Relaxed surfaces of MgGaCrO4 (Imma)

Miller indices refer to the conventional cell with roughly a = 5.9 Å, b = 5.9 Å, c = 8.3 Å. A slab's termination, or an adsorbate's site, needn't be the most stable one. Unless it was free, the lattice is the bulk crystal's, which may come from another functional.

A (110) slab (12 Cr, 12 Ga, 12 Mg and 48 O atoms), relaxed in r2SCAN with the first 30 atoms held:
84
Lattice="5.9061 0 0 -0.0928 11.8112 0 0 0 26.7989" pbc="T T F"
Mg 1.419 5.895 11.32
Mg 1.372 11.8 11.32
O 4.387 1.598 12.274
O 4.387 4.278 12.268
O 4.341 7.504 12.274
O 4.34 10.184 12.268
Ga 2.915 2.938 12.36
Cr 5.868 2.938 12.36
O 1.442 4.278 12.445
Ga 2.868 8.843 12.36
Cr 5.821 8.843 12.36
O 1.396 10.183 12.445
O 1.443 1.597 12.451
O 1.396 7.503 12.451
Mg 4.365 5.887 13.4
Mg 4.318 11.792 13.4
O 2.771 2.937 14.347
O 2.725 8.842 14.347
Ga 1.442 1.454 14.439
O 0.091 2.916 14.354
Cr 1.419 4.407 14.439
Ga 1.396 7.36 14.439
O 0.045 8.821 14.354
Cr 1.373 10.312 14.439
O 0.067 5.877 14.531
O 2.747 5.898 14.525
O 0.021 11.783 14.531
O 2.701 11.804 14.525
Mg 4.38 2.927 15.479
Mg 4.333 8.833 15.479
Mg 5.509 2.97 7.883
O 1.245 1.444 8.071
O 1.2 4.465 8.066
O 1.411 7.104 8.141
O 1.377 10.621 8.157
Cr 2.877 0.089 8.298
O 4.41 1.409 8.274
O 4.358 4.501 8.276
Cr 2.827 5.838 8.278
Ga -0.039 5.938 8.339
O 4.321 7.072 8.287
O 4.273 10.654 8.295
Ga -0.08 11.786 8.348
Mg 1.399 8.859 9.045
Mg 1.696 2.957 9.244
O 3.059 0.06 10.206
O 3.01 5.825 10.188
Cr 4.334 7.384 10.247
Ga 4.321 10.279 10.219
Cr 4.44 1.468 10.299
O 5.803 2.958 10.284
Ga 4.42 4.429 10.306
O 5.684 5.895 10.275
O 2.976 8.849 10.343
O 5.687 8.848 10.326
O 5.637 11.806 10.281
O 3.139 2.95 10.425
O 1.399 7.248 16.443
O 1.356 10.397 16.445
O 1.436 1.242 16.471
O 4.355 4.547 16.522
O 1.402 4.59 16.46
Cr 2.87 5.892 16.509
Ga 5.843 5.902 16.504
Ga 5.795 11.739 16.491
Cr 2.817 11.755 16.5
O 4.39 1.306 16.575
O 4.369 7.218 16.619
O 4.326 10.456 16.563
Mg 1.371 8.817 17.721
Ga 4.355 4.296 18.429
O 3.055 0.056 18.509
O 5.704 0.076 18.511
Mg 1.421 1.468 18.47
Cr 4.368 1.503 18.469
Mg 1.397 4.394 18.482
O 3.006 5.723 18.518
O 5.68 5.734 18.517
Cr 4.327 7.377 18.53
Ga 4.318 10.241 18.482
O 2.967 2.922 18.747
O 5.76 2.929 18.742
O 3.073 8.818 18.68
O 5.576 8.825 18.687

A (103) slab (20 Cr, 20 Ga, 20 Mg and 80 O atoms), relaxed in r2SCAN:
140
Lattice="10.1853 0 0 3.4153 11.2901 0 0 0 26.9367" pbc="T T F"
Cr 9.547 4.812 7.447
O 10.395 3.149 7.685
O 11.181 5.72 7.678
O 12.354 8.636 7.75
O 9.712 0.06 7.755
O 4.333 0.224 7.802
O 6.04 5.886 7.814
O 5.161 3.027 7.982
O 6.901 8.733 8.011
Mg 2.539 0.713 8.227
Mg 4.246 6.481 8.226
Cr 3.224 9.804 8.421
Ga 5.775 1.258 8.51
Cr 1.652 4.117 8.472
Ga 6.577 4.186 8.496
Ga 7.437 6.987 8.513
Ga 8.389 9.86 8.524
Mg 9.333 1.756 8.627
Mg 11.075 7.465 8.628
O 8.259 5.199 8.846
O 9.977 10.851 8.87
O 7.456 2.397 9.001
O 9.167 7.978 9.013
O 2.508 2.433 9.146
O 3.303 5.042 9.14
O 4.272 8.14 9.2
O 5.007 10.628 9.194
Cr 4.198 3.337 9.692
Cr 5.935 9.003 9.744
O 5.107 1.68 10.306
O 5.883 4.253 10.296
O 11.142 4.332 10.259
O 6.838 7.293 10.319
O 7.625 9.889 10.327
O 12.825 9.979 10.252
O 10.212 1.535 10.436
O 11.927 7.17 10.438
Mg 10.948 10.55 10.533
Mg 9.267 4.901 10.593
Ga 1.643 2.568 10.947
Cr 6.764 2.579 10.933
Ga 2.509 5.415 10.947
Ga 3.36 8.23 10.943
Cr 8.487 8.214 10.947
Ga 4.205 11.048 10.941
Mg 4.189 0.278 11.321
Mg 5.89 5.917 11.332
O 3.243 3.639 11.434
O 4.952 9.288 11.48
O 2.336 0.835 11.613
O 7.579 0.909 11.644
O 4.045 6.475 11.616
O 8.367 3.518 11.651
O 9.295 6.542 11.663
O 10.088 9.155 11.657
Cr 9.279 1.815 12.174
Cr 10.995 7.457 12.181
O 10.195 0.133 12.731
O 10.978 2.711 12.739
O 11.913 5.767 12.742
O 12.691 8.349 12.735
O 6.052 2.795 12.793
O 7.767 8.43 12.803
O 6.826 5.637 13.017
O 8.526 11.286 13.012
Mg 4.192 3.352 13.144
Mg 5.911 8.996 13.17
Cr 1.638 1.043 13.466
Ga 6.73 1.044 13.458
Ga 7.588 3.867 13.468
Cr 3.352 6.689 13.47
Ga 8.445 6.69 13.479
Ga 9.295 9.512 13.469
Mg 10.984 4.381 13.793
Mg 12.679 10.026 13.766
O 8.35 2.096 13.919
O 10.065 7.738 13.925
O 9.124 4.938 14.144
O 10.824 10.594 14.134
O 3.262 1.965 14.194
O 4.197 5.021 14.198
O 4.98 7.599 14.205
O 5.9 10.673 14.202
Cr 4.18 0.276 14.756
Cr 5.897 5.918 14.763
O 5.88 1.192 15.274
O 0.944 1.256 15.32
O 6.81 4.215 15.286
O 7.597 6.824 15.292
O 2.655 6.896 15.324
O 8.503 9.869 15.281
O 1.747 4.094 15.503
O 3.454 9.734 15.456
Mg 9.286 1.818 15.604
Mg 10.987 7.456 15.615
Ga 2.479 2.317 15.988
Ga 3.348 5.164 15.991
Cr 8.413 5.155 16.003
Ga 4.201 7.973 15.995
Ga 5.045 10.791 15.994
Cr 10.103 10.81 15.99
Mg 5.908 2.833 16.343
Mg 7.643 8.472 16.404
O 3.247 0.562 16.499
O 4.964 6.196 16.5
O 8.339 0.441 16.616
O 9.293 3.482 16.642
O 10.07 6.054 16.631
O 10.965 9.135 16.609
O 4.033 3.397 16.678
O 5.765 9.041 16.684
Cr 10.978 4.396 17.246
Cr 12.656 10.02 17.192
O 3.396 8.395 17.74
O 4.135 10.881 17.739
O 1.684 2.691 17.795
O 2.485 5.298 17.793
O 7.722 5.341 17.933
O 9.425 11.049 17.926
O 6.917 2.538 18.09
O 8.615 8.175 18.067
Mg 4.097 0.264 18.309
Mg 5.844 5.971 18.309
Ga 7.742 0.746 18.421
Ga 8.596 3.55 18.443
Ga 9.401 6.477 18.426
Ga 10.203 9.164 18.413
Cr 3.336 3.608 18.465
Cr 5.179 9.213 18.515
Mg 0.743 1.252 18.71
Mg 2.453 7.02 18.709
O 11.691 10.29 18.925
O 10.015 4.707 18.955
O 9.135 1.847 19.121
O 10.844 7.51 19.134
O 4.792 4.566 19.242
O 5.454 7.665 19.181
O 6.24 10.375 19.187
O 3.978 2.005 19.268
Cr 5.625 2.904 19.49

A (110) slab (12 Cr, 12 Ga, 12 Mg and 48 O atoms), relaxed in r2SCAN with the first 28 atoms held:
84
Lattice="5.9061 0 0 -0.0928 11.8112 0 0 0 25.851" pbc="T T F"
Mg 1.419 5.895 11.32
Mg 1.372 11.8 11.32
O 4.387 1.598 12.274
O 4.387 4.278 12.268
O 4.341 7.504 12.274
O 4.34 10.184 12.268
Ga 2.915 2.938 12.36
Cr 5.868 2.938 12.36
O 1.442 4.278 12.445
Ga 2.868 8.843 12.36
Cr 5.821 8.843 12.36
O 1.396 10.183 12.445
O 1.443 1.597 12.451
O 1.396 7.503 12.451
Mg 4.365 5.887 13.4
Mg 4.318 11.792 13.4
O 2.771 2.937 14.347
O 2.725 8.842 14.347
Ga 1.442 1.454 14.439
O 0.091 2.916 14.354
Cr 1.419 4.407 14.439
Ga 1.396 7.36 14.439
O 0.045 8.821 14.354
Cr 1.373 10.312 14.439
O 0.067 5.877 14.531
O 2.747 5.898 14.525
O 0.021 11.783 14.531
O 2.701 11.804 14.525
Mg 5.388 2.978 7.929
Mg 5.342 8.884 7.929
O 1.203 1.405 8.016
O 1.158 4.499 8.014
O 1.157 7.31 8.016
O 1.112 10.404 8.014
Cr 2.784 0.008 8.067
Cr 2.738 5.914 8.067
O 4.357 1.331 8.227
O 4.313 4.594 8.217
O 4.31 7.236 8.227
O 4.266 10.499 8.217
Ga 5.858 0.005 8.322
Ga 5.812 5.91 8.322
Mg 1.655 2.955 9.188
Mg 1.608 8.861 9.188
O 5.732 2.967 10.185
O 3.023 5.894 10.249
O 5.681 5.902 10.238
O 5.685 8.873 10.185
O 2.977 11.8 10.249
O 5.635 11.808 10.238
Cr 4.381 1.454 10.292
Ga 4.339 4.468 10.315
Cr 4.335 7.359 10.292
Ga 4.292 10.373 10.315
O 3.096 2.948 10.39
O 3.05 8.854 10.39
Mg 4.371 2.963 15.466
Mg 4.325 8.868 15.466
O 1.437 1.327 16.418
O 1.422 4.497 16.43
O 1.39 7.233 16.418
O 1.375 10.403 16.43
O 4.362 4.58 16.502
Cr 2.865 5.881 16.53
O 4.316 10.486 16.502
Cr 2.819 11.786 16.53
O 4.396 1.335 16.551
Ga -0.006 5.843 16.575
O 4.349 7.241 16.551
Ga -0.052 11.748 16.575
Mg 1.424 2.889 17.723
Mg 1.377 8.795 17.723
Cr 4.366 1.483 18.39
Cr 4.32 7.389 18.39
O 3.146 0.047 18.493
Ga 4.351 4.375 18.464
O 5.595 5.876 18.463
O 3.099 5.953 18.493
Ga 4.304 10.28 18.464
O 5.548 11.782 18.463
O 3.131 2.937 18.607
O 5.589 2.85 18.616
O 3.084 8.842 18.607
O 5.542 8.756 18.616

A (001) slab (12 Cr, 12 Ga, 12 Mg and 48 O atoms), relaxed in r2SCAN with the first 30 atoms held:
84
Lattice="5.8677 0 0 0 11.7953 0 0 0 26.8975" pbc="T T F"
Mg 2.934 1.474 11.352
Mg 2.934 7.372 11.352
O 0 3.07 12.293
O 0 5.776 12.294
O 0 8.967 12.293
O 0 11.674 12.294
Cr 1.467 4.423 12.401
Cr 4.401 4.423 12.401
Cr 1.467 10.321 12.401
Cr 4.401 10.321 12.401
O 2.934 3.07 12.508
O 2.934 5.776 12.508
O 2.934 8.967 12.508
O 2.934 11.674 12.508
Mg 0 1.474 13.449
Mg 0 7.372 13.449
O 1.597 4.423 14.396
O 4.271 4.423 14.396
O 1.597 10.32 14.396
O 4.271 10.32 14.396
Ga 2.934 0 14.497
Ga 2.934 2.948 14.497
Ga 2.934 5.897 14.497
Ga 2.934 8.846 14.497
O 1.597 1.474 14.598
O 4.271 1.474 14.598
O 1.597 7.372 14.598
O 4.271 7.372 14.598
Mg 0 4.423 15.545
Mg 0 10.32 15.545
Mg 1.111 4.424 7.931
O 2.742 2.932 8.085
O 2.742 5.914 8.084
O 2.902 0.264 8.177
O 2.901 8.583 8.177
O 5.772 0.281 8.344
Cr 1.448 1.473 8.325
Cr 4.289 1.545 8.316
O 5.839 2.881 8.31
O 5.838 5.966 8.31
Cr 4.289 7.302 8.316
Cr 1.447 7.374 8.325
O 5.771 8.566 8.346
Mg 2.923 10.321 9.085
Mg 3.213 4.424 9.264
O 1.316 1.483 10.245
O 4.504 1.553 10.226
O 4.504 7.293 10.226
O 1.316 7.363 10.245
Ga 5.836 8.891 10.245
Ga 5.836 11.75 10.242
Ga 0.033 2.939 10.329
O 1.41 4.423 10.316
Ga 0.033 5.908 10.332
O 1.331 10.322 10.378
O 4.483 10.322 10.4
O 4.632 4.423 10.463
O 2.913 2.844 16.512
O 2.959 5.998 16.485
O 2.946 8.713 16.484
O 2.91 0.12 16.602
O 5.825 0.142 16.647
Cr 1.458 1.472 16.593
Cr 4.381 1.52 16.577
O 0.006 2.81 16.628
O 0.012 6.028 16.629
Cr 1.503 7.33 16.59
Cr 4.415 7.371 16.617
O 0.025 8.729 16.648
Mg 2.94 4.489 17.806
Mg 2.849 10.132 17.772
O 4.582 1.662 18.607
Ga 5.845 3.102 18.558
Ga 0.036 5.856 18.588
O 1.384 7.278 18.57
O 4.65 7.462 18.616
Ga 0.168 8.703 18.586
Ga 5.75 11.739 18.558
O 1.266 1.361 18.665
O 1.285 4.385 18.806
O 4.605 4.503 18.79
O 1.09 10.291 18.819
O 4.155 10.88 19.018
Mg 3.023 0.7 19.128

A (121) slab (20 Cr, 20 Ga, 20 Mg and 80 O atoms), relaxed in r2SCAN with the first 48 atoms held:
140
Lattice="10.1853 0 0 3.3265 11.3334 0 0 0 26.9031" pbc="T T F"
Cr 7.628 0.775 11.645
Cr 9.291 6.442 11.645
O 6.694 2.458 12.187
O 2.35 5.465 12.248
O 7.587 5.557 12.202
O 8.358 8.125 12.187
O 4.014 11.132 12.248
O 9.251 11.224 12.202
O 1.593 2.619 12.408
O 3.256 8.285 12.408
Mg 4.203 4.898 12.587
Mg 5.866 10.565 12.587
Ga 5.07 1.55 12.901
Cr 10.163 1.55 12.901
Ga 10.995 4.383 12.901
Ga 6.734 7.216 12.901
Cr 11.826 7.216 12.901
Ga 12.658 10.05 12.901
Mg 7.601 3.868 13.216
Mg 9.265 9.535 13.216
O 8.548 0.481 13.394
O 10.211 6.147 13.394
O 3.446 0.641 13.616
O 4.217 3.209 13.601
O 9.454 3.301 13.555
O 5.11 6.308 13.616
O 5.88 8.875 13.601
O 11.117 8.968 13.555
Cr 2.513 2.324 14.158
Cr 4.176 7.991 14.158
O 0.809 1.44 14.716
O 1.58 4.007 14.701
O 2.473 7.107 14.716
O 3.243 9.674 14.701
O 5.758 1.348 14.761
O 7.421 7.015 14.761
O 6.664 4.168 14.922
O 8.327 9.835 14.922
Mg 7.61 0.781 15.101
Mg 9.273 6.448 15.101
Ga 4.217 0.266 15.415
Cr 5.048 3.099 15.415
Ga 10.141 3.099 15.415
Ga 5.88 5.933 15.415
Cr 6.712 8.766 15.415
Ga 11.804 8.766 15.415
Mg 2.486 5.418 15.729
Mg 4.15 11.084 15.729
O 8.005 5.233 7.007
O 9.668 10.9 7.007
O 2.375 2.404 7.252
O 4.038 8.071 7.252
O 3.241 5.28 7.43
O 4.904 10.947 7.43
Mg 4.155 1.894 7.635
Mg 5.818 7.561 7.635
Cr 1.743 4.089 7.923
Cr 3.406 9.756 7.922
Ga 0.948 1.358 7.978
Ga 6.791 4.396 7.962
Ga 2.611 7.024 7.978
Ga 8.454 10.063 7.962
Mg 7.585 0.269 8.274
O 10.318 3.04 8.346
Mg 9.248 5.935 8.274
O 11.981 8.706 8.346
O 5.313 3.289 8.355
O 6.976 8.956 8.355
O 9.491 0.221 8.489
O 11.154 5.887 8.489
O 4.173 0.249 8.644
O 5.836 5.915 8.643
Cr 4.187 4.932 9.096
Cr 5.85 10.598 9.096
O 2.539 4 9.697
O 7.518 3.958 9.707
O 9.181 9.624 9.707
O 4.202 9.667 9.697
O 1.629 0.888 9.765
O 3.292 6.555 9.765
O 6.713 1.092 9.854
O 8.376 6.759 9.854
Mg 9.371 3.275 10.037
Mg 11.034 8.942 10.037
Cr 5.093 0.043 10.422
Ga 5.986 2.855 10.397
Cr 6.756 5.71 10.422
Ga 11.835 5.665 10.406
Ga 7.649 8.521 10.397
Ga 13.498 11.332 10.406
Mg 2.537 2.324 10.749
Mg 4.201 7.991 10.749
O 5.168 4.576 10.843
O 6.831 10.243 10.843
O 4.413 1.793 10.994
O 6.077 7.46 10.994
O 9.317 1.643 11.08
O 10.209 4.758 11.055
O 10.98 7.309 11.08
O 11.872 10.425 11.055
O 3.421 2.018 15.901
O 5.084 7.684 15.901
O 8.5 2.218 16.021
O 4.335 4.85 15.978
O 10.163 7.885 16.021
O 5.998 10.516 15.978
O 9.302 4.755 16.078
O 10.965 10.421 16.078
Cr 7.622 3.895 16.693
Cr 9.285 9.562 16.693
O 5.89 3.019 17.234
O 6.624 5.564 17.244
O 7.553 8.686 17.234
O 8.287 11.231 17.244
O 10.817 2.827 17.273
O 12.48 8.493 17.273
O 10.105 0.092 17.458
O 11.768 5.759 17.458
Mg 2.459 2.182 17.738
Mg 4.122 7.849 17.738
Ga 9.168 1.829 17.826
Ga 4.937 4.662 17.837
Ga 10.831 7.496 17.826
Ga 6.6 10.328 17.837
Cr 10.121 4.641 18.012
Cr 11.784 10.308 18.012
Mg 6.015 1.285 18.113
Mg 7.678 6.951 18.113
O 7.783 0.753 18.442
O 8.534 3.554 18.362
O 9.446 6.42 18.442
O 10.197 9.221 18.362
O 3.544 3.599 18.552
O 5.207 9.266 18.552
O 2.485 0.46 18.652
O 4.148 6.126 18.652
Cr 2.47 5.047 19.006
Cr 4.134 10.714 19.006
O 11.129 4.505 19.641
O 12.792 10.172 19.641

A (001) slab (24 Cr, 24 Ga, 24 Mg and 96 O atoms), relaxed in r2SCAN with the first 60 atoms held:
168
Lattice="11.7953 0 0 0 11.7354 0 0 0 26.8975" pbc="T T F"
Mg 1.474 2.934 11.352
Mg 7.372 2.934 11.352
Mg 1.474 8.802 11.352
Mg 7.372 8.802 11.352
O 3.07 0 12.293
O 5.776 0 12.294
O 8.967 0 12.293
O 11.674 0 12.294
O 3.07 5.868 12.293
O 5.776 5.868 12.294
O 8.967 5.868 12.293
O 11.674 5.868 12.294
Cr 4.423 1.467 12.401
Cr 10.321 1.467 12.401
Cr 4.423 4.401 12.401
Cr 10.321 4.401 12.401
Cr 4.423 7.335 12.401
Cr 10.321 7.335 12.401
Cr 4.423 10.268 12.401
Cr 10.321 10.268 12.401
O 3.07 2.934 12.508
O 5.776 2.934 12.508
O 8.967 2.934 12.508
O 11.674 2.934 12.508
O 3.07 8.802 12.508
O 5.776 8.802 12.508
O 8.967 8.802 12.508
O 11.674 8.802 12.508
Mg 1.474 0 13.449
Mg 7.372 0 13.449
Mg 1.474 5.868 13.449
Mg 7.372 5.868 13.449
O 4.423 1.597 14.396
O 10.32 1.597 14.396
O 4.423 4.271 14.396
O 10.32 4.271 14.396
O 4.423 7.464 14.396
O 10.32 7.464 14.396
O 4.423 10.139 14.396
O 10.32 10.139 14.396
Ga 0 2.934 14.497
Ga 2.948 2.934 14.497
Ga 5.897 2.934 14.497
Ga 8.846 2.934 14.497
Ga 0 8.802 14.497
Ga 2.948 8.802 14.497
Ga 5.897 8.802 14.497
Ga 8.846 8.802 14.497
O 1.474 1.597 14.598
O 7.372 1.597 14.598
O 1.474 4.271 14.598
O 7.372 4.271 14.598
O 1.474 7.464 14.598
O 7.372 7.464 14.598
O 1.474 10.139 14.598
O 7.372 10.139 14.598
Mg 4.423 0 15.545
Mg 10.32 0 15.545
Mg 4.423 5.868 15.545
Mg 10.32 5.868 15.545
O 0.044 8.802 8.068
O 2.906 8.802 8.069
O 5.942 8.802 8.068
O 8.803 8.802 8.069
O 0.229 2.934 8.154
O 2.72 2.934 8.155
O 6.127 2.934 8.154
O 8.618 2.934 8.155
Cr 1.475 1.495 8.297
Cr 7.372 1.495 8.297
Cr 1.475 4.373 8.297
Cr 7.372 4.373 8.297
O 0.132 5.999 8.333
O 2.817 5.999 8.333
O 6.03 5.999 8.333
O 8.715 5.999 8.333
O 0.132 11.604 8.333
O 2.817 11.604 8.333
O 6.03 11.604 8.333
O 8.715 11.604 8.333
Cr 1.475 7.437 8.357
Mg 4.424 7.359 8.361
Cr 7.372 7.437 8.357
Mg 10.321 7.359 8.361
Cr 1.475 10.166 8.357
Mg 4.424 10.245 8.361
Cr 7.372 10.166 8.357
Mg 10.321 10.245 8.361
Mg 4.424 2.934 9.118
Mg 10.321 2.934 9.118
O 1.474 1.327 10.213
O 7.372 1.327 10.213
O 1.474 4.541 10.213
O 7.372 4.541 10.213
Ga 2.966 0.023 10.323
Ga 5.881 0.023 10.323
Ga 8.864 0.023 10.323
Ga 11.779 0.023 10.323
Ga 2.966 5.845 10.323
Ga 5.881 5.845 10.323
Ga 8.864 5.845 10.323
Ga 11.779 5.845 10.323
O 1.475 7.202 10.25
O 7.372 7.202 10.25
O 1.474 10.401 10.25
O 7.372 10.401 10.25
O 4.423 1.381 10.401
O 10.321 1.381 10.401
O 4.424 4.487 10.401
O 10.321 4.487 10.401
O 4.424 7.153 10.38
O 10.321 7.153 10.381
O 4.424 10.45 10.38
O 10.321 10.45 10.38
O 0.061 8.801 16.448
O 5.958 8.802 16.448
O 0.169 2.934 16.538
O 2.898 2.934 16.532
O 6.066 2.934 16.538
O 8.795 2.934 16.532
O 0.126 0.044 16.642
O 6.023 0.044 16.642
Cr 1.524 1.478 16.613
Cr 7.421 1.478 16.613
Cr 1.525 4.39 16.613
Cr 7.422 4.39 16.613
O 0.127 5.823 16.642
O 6.024 5.824 16.642
O 2.817 5.908 16.642
O 8.714 5.908 16.642
Cr 1.401 7.345 16.551
Cr 7.299 7.345 16.551
O 2.695 8.802 16.576
O 8.592 8.802 16.576
Cr 1.401 10.258 16.551
Cr 7.298 10.258 16.551
O 2.816 11.695 16.642
O 8.714 11.696 16.642
Mg 4.509 2.935 17.812
Mg 10.407 2.934 17.812
Mg 5.41 8.801 18.405
Mg 11.308 8.801 18.405
Ga 3.156 0.065 18.539
Ga 9.054 0.065 18.539
Ga 3.158 5.805 18.539
Ga 9.055 5.805 18.539
Ga 0.101 0.064 18.582
Ga 5.999 0.064 18.582
O 1.637 1.146 18.641
O 7.535 1.146 18.641
O 1.64 4.721 18.64
O 7.538 4.721 18.64
Ga 0.105 5.802 18.582
Ga 6.002 5.802 18.582
O 1.082 7.421 18.587
O 6.98 7.421 18.587
O 1.083 10.182 18.587
O 6.981 10.182 18.587
Mg 2.653 8.802 18.692
Mg 8.55 8.802 18.692
O 4.588 1.217 18.809
O 10.486 1.216 18.809
O 4.59 4.653 18.81
O 10.487 4.653 18.81
O 4.054 7.36 18.926
O 9.951 7.36 18.926
O 4.057 10.246 18.924
O 9.955 10.246 18.924

A (211) slab (24 Cr, 24 Ga, 24 Mg and 96 O atoms), relaxed in r2SCAN:
168
Lattice="10.2195 0 0 -3.3503 11.3271 0 0 0 29.3601" pbc="T T F"
Ga 7.81 0.833 7.249
O 8.639 2.451 7.738
O 8.032 5.598 7.77
O 7.267 8.282 7.761
O 1.065 11.118 7.849
O 6.031 11.249 7.762
O 2.707 5.461 7.852
O 3.514 2.615 7.984
O 1.885 8.277 8.004
Mg 0.915 4.952 8.237
Mg -0.721 10.548 8.245
Cr -1.868 7.142 8.416
Cr -0.121 1.511 8.495
Ga 4.957 1.491 8.516
Cr 4.179 4.411 8.517
Ga 3.351 7.123 8.547
Cr 2.509 10.016 8.493
Mg 6.036 9.491 8.648
Mg 7.672 3.908 8.65
O 6.672 0.539 8.822
O 4.918 6.147 8.922
O 5.81 3.282 9.017
O 4.154 8.959 9.029
O 1.601 0.638 9.092
O 0.809 3.205 9.089
O -0.052 6.349 9.141
O -0.788 8.856 9.148
Ga 2.514 2.333 9.617
Ga 0.861 7.982 9.651
O 4.224 1.447 10.303
O 9.486 1.361 10.294
O 3.452 4.009 10.254
O 7.807 7.018 10.258
O 2.535 7.14 10.331
O 1.825 9.716 10.253
O 8.594 4.166 10.426
O 6.927 9.832 10.425
Mg 5.926 6.454 10.542
Mg 7.611 0.797 10.578
Cr 0.832 0.273 10.915
Ga -0.011 3.133 10.924
Cr 5.115 3.121 10.919
Cr -0.848 5.95 10.916
Ga -1.676 8.777 10.909
Cr 3.456 8.791 10.928
Mg 2.565 5.441 11.281
Mg 0.884 11.097 11.294
O 1.598 2.066 11.376
O -0.082 7.725 11.425
O 6.743 2.214 11.629
O 5.965 4.787 11.618
O 0.706 4.867 11.557
O 5.079 7.881 11.637
O -0.969 10.532 11.557
O 4.302 10.461 11.625
Ga 7.665 3.905 12.159
Ga 6 9.561 12.159
O -0.851 3.017 12.717
O -1.633 5.578 12.715
O -2.524 8.68 12.712
O -3.298 11.247 12.711
O 4.412 2.943 12.783
O 2.745 8.616 12.791
O 5.188 0.076 12.962
O 3.51 5.743 12.96
Mg 2.55 2.36 13.087
Mg 0.886 8.021 13.106
Cr 5.96 1.856 13.435
Cr 0.006 4.681 13.424
Ga 5.128 4.687 13.429
Cr 4.29 7.521 13.436
Cr -1.665 10.341 13.421
Ga 3.458 10.35 13.439
Mg 9.362 1.337 13.737
Mg 7.69 7.002 13.736
O 6.742 3.63 13.911
O 5.074 9.297 13.913
O 2.542 0.681 14.116
O 7.509 0.77 14.08
O 1.648 3.777 14.123
O 0.869 6.342 14.127
O 5.837 6.432 14.079
O -0.023 9.444 14.127
Ga 2.571 5.464 14.68
Ga 0.896 11.128 14.68
O 5.166 1.484 15.233
O 4.274 4.586 15.233
O 3.494 7.15 15.237
O 2.601 10.247 15.244
O -0.694 4.496 15.282
O -2.367 10.158 15.28
O 0.069 1.631 15.447
O -1.599 7.298 15.45
Mg 7.672 3.926 15.624
Mg 6 9.591 15.623
Ga 1.685 0.578 15.921
Cr 6.808 0.587 15.939
Cr 0.852 3.407 15.924
Ga 0.015 6.241 15.931
Cr 5.136 6.247 15.936
Cr -0.817 9.072 15.925
Mg 4.256 2.906 16.254
Mg 2.593 8.568 16.273
O 1.632 5.184 16.4
O -0.045 10.852 16.398
O 7.666 2.248 16.648
O 2.398 2.312 16.57
O 6.776 5.35 16.645
O 5.994 7.911 16.643
O 0.73 7.985 16.577
O 5.091 11.008 16.65
Ga 9.363 1.366 17.201
Ga 7.698 7.023 17.201
O 0.841 0.467 17.735
O 0.063 3.047 17.723
O -0.823 6.141 17.742
O -1.6 8.714 17.731
O 6.112 0.396 17.803
O 4.436 6.061 17.803
O 5.225 3.203 17.935
O 3.545 8.862 17.984
Mg 2.577 5.487 18.079
Mg 0.909 11.158 18.066
Cr 1.686 2.137 18.432
Cr 5.991 4.977 18.444
Cr 0.028 7.807 18.441
Ga 5.154 7.794 18.436
Cr 4.311 10.655 18.445
Ga 6.818 2.151 18.451
Mg -0.783 4.473 18.818
Mg -2.468 10.131 18.783
O 8.436 1.096 18.935
O 6.768 6.762 18.934
O 2.608 3.788 19.029
O 3.318 1.212 19.107
O 7.555 3.91 19.102
O 1.691 6.919 19.106
O 0.918 9.481 19.057
O 5.876 9.566 19.066
Ga 4.282 2.946 19.709
Ga 2.628 8.595 19.743
O 5.931 2.072 20.212
O 5.194 4.579 20.219
O 0.989 1.969 20.332
O -0.668 7.646 20.343
O 4.333 7.722 20.271
O 3.542 10.29 20.268
O 0.225 4.781 20.438
O -1.53 10.389 20.539
Mg 9.326 1.437 20.712
Mg 7.69 7.02 20.71
Ga 1.791 3.804 20.813
Cr 0.964 6.517 20.843
Ga 0.186 9.437 20.844
Cr 2.633 0.912 20.867
Cr 7.01 3.786 20.944
Cr 5.264 9.417 20.865
Mg 5.863 0.38 21.115
Mg 4.227 5.976 21.123
O 3.257 2.651 21.356
O 1.628 8.313 21.376
O 2.435 5.467 21.508
O 0.727 11.137 21.511
O 8.095 2.645 21.599
O 7.33 5.33 21.59
O 6.723 8.477 21.622
O 5.981 11.006 21.598
Ga -2.667 10.095 22.111
